Relaxed surfaces of CrAg3F6 (R-3c)

Miller indices refer to the conventional cell with roughly a = 9.5 Å, c = 11.0 Å. A slab's termination, or an adsorbate's site, needn't be the most stable one. Unless it was free, the lattice is the bulk crystal's, which may come from another functional.

A (01-12) slab with CO added as an adsorbate (Ag12CCr4F24O, net moment 12 μB), relaxed in HSE06+D4 with the first 23 atoms held:
42
Lattice="6.6233 0 0 0 9.5425 0 0 0 23.5741" pbc="T T F"
Ag 4.192 7.124 6.437
F 3.279 3.657 6.726
F 0.078 1.115 6.754
F 2.306 6.227 7.116
F 6.055 7.987 7.117
Ag 2.284 1.622 7.502
Ag 5.472 3.071 7.553
F 4.383 0.454 8.03
Cr 6.251 0.005 8.227
F 0.954 4.159 8.192
Cr 2.787 4.734 8.216
F 4.604 5.351 8.24
F 1.454 9.085 8.451
Ag 0.104 6.428 8.945
Ag 3.415 7.886 8.945
F 6.498 1.575 9.265
F 3.186 3.196 9.265
F 2.369 5.779 9.811
F 5.68 8.534 9.811
Ag 4.341 1.459 10.537
Ag 1.029 3.313 10.537
F 6.313 5.779 11.263
F 3.001 8.534 11.263
F 2.386 1.636 11.747
F 5.379 3.271 11.754
Ag 1.981 6.353 12.134
Ag 5.208 7.83 12.067
F 0.572 9.273 12.419
Cr 2.416 0.045 12.786
Cr 5.828 4.778 12.834
F 4.08 5.467 12.776
F 0.995 4.062 12.895
F 4.26 0.33 13.186
Ag 6.278 1.694 13.494
Ag 3.1 3.214 13.65
F 6.438 6.276 13.844
F 2.304 8.051 13.919
F 1.884 1.145 14.252
F 5.311 3.704 14.33
Ag 0.201 8.31 14.767
C 5.433 9.273 15.891
O 4.616 0.227 16.475
